Relaxed structures: Fm-3m NaF(100) on I4/mmm Ca4P2O(001)

2 cells of NaF(100) on 1 of Ca4P2O(001), with [010] along [010]; the film is strained by −1.4% and −1.4% in the plane and +0.7% along its normal. The learned potential PET-MAD placed the film on the substrate, for up to three pairs of terminations. DFT then relaxed up to 6 Å on each side of the interface, with the rest of the substrate held and the rest of the film rigid, and the same atoms of each slab alone.

The interface (12 Ca, 16 F, 16 Na, 3 O and 6 P atoms), relaxed in r2SCAN+rVV10:
53
Lattice="4.4829 0 0 0 4.4829 0 0 0 53.76" pbc="T T F"
Ca 0.003 0.005 7.352
P 2.236 2.239 7.801
O 4.482 4.481 9.822
Ca 4.48 2.241 9.865
Ca 2.239 4.482 9.862
P 2.241 2.241 11.922
Ca 0 0 12.481
Ca 2.241 2.241 14.785
P 0 0 15.344
Ca 2.241 0 17.385
Ca 0 2.241 17.385
O 2.241 2.241 17.385
P 0 0 19.426
Ca 2.241 2.241 19.985
Ca 0 0 22.289
P 2.241 2.241 22.848
O 0.003 0.004 24.923
Ca 2.244 0.002 24.9
Ca 0.002 2.245 24.9
P 2.243 2.243 26.981
Ca 0.012 0.018 27.411
F 0.035 0.052 29.729
Na 2.279 0.071 30.112
Na 0.047 2.296 30.114
F 2.289 2.312 30.459
Na 0.052 0.069 32.549
F 2.294 0.072 32.541
F 0.053 2.311 32.541
Na 2.295 2.314 32.606
F 0.06 0.075 34.855
Na 2.302 0.076 34.864
Na 0.061 2.316 34.864
F 2.302 2.317 34.885
Na 0.064 0.077 37.171
F 2.306 0.077 37.171
F 0.064 2.319 37.171
Na 2.306 2.319 37.171
F 0.064 0.077 39.46
Na 2.306 0.077 39.46
Na 0.064 2.319 39.46
F 2.306 2.319 39.46
Na 0.064 0.077 41.749
F 2.306 0.077 41.749
F 0.064 2.319 41.749
Na 2.306 2.319 41.749
F 0.071 0.081 44.047
F 2.312 2.322 44.047
Na 2.311 0.081 44.054
Na 0.07 2.322 44.054
Na 0.064 0.076 46.338
Na 2.306 2.317 46.338
F 2.306 0.076 46.376
F 0.065 2.318 46.376

The strained slab of Fm-3m NaF(100) alone (16 F and 16 Na atoms), relaxed in r2SCAN+rVV10:
32
Lattice="4.4829 0 0 0 4.4829 0 0 0 30.24" pbc="T T F"
F 0.089 0.091 7.07
Na 2.33 0.09 7.086
Na 0.088 2.332 7.085
F 2.33 2.332 7.068
Na 0.087 0.094 9.38
F 2.329 0.093 9.383
F 0.087 2.335 9.382
Na 2.328 2.334 9.377
F 0.088 0.091 11.684
Na 2.329 0.089 11.685
Na 0.087 2.332 11.683
F 2.329 2.332 11.684
Na 0.087 0.091 13.985
F 2.328 0.091 13.985
F 0.087 2.333 13.985
Na 2.328 2.333 13.985
F 0.087 0.091 16.274
Na 2.328 0.091 16.274
Na 0.087 2.333 16.274
F 2.328 2.333 16.274
Na 0.087 0.091 18.563
F 2.328 0.091 18.563
F 0.087 2.333 18.563
Na 2.328 2.333 18.563
F 0.094 0.095 20.861
Na 2.334 0.095 20.868
Na 0.093 2.337 20.868
F 2.335 2.337 20.861
Na 0.087 0.09 23.152
F 2.329 0.091 23.19
F 0.088 2.332 23.19
Na 2.328 2.332 23.152
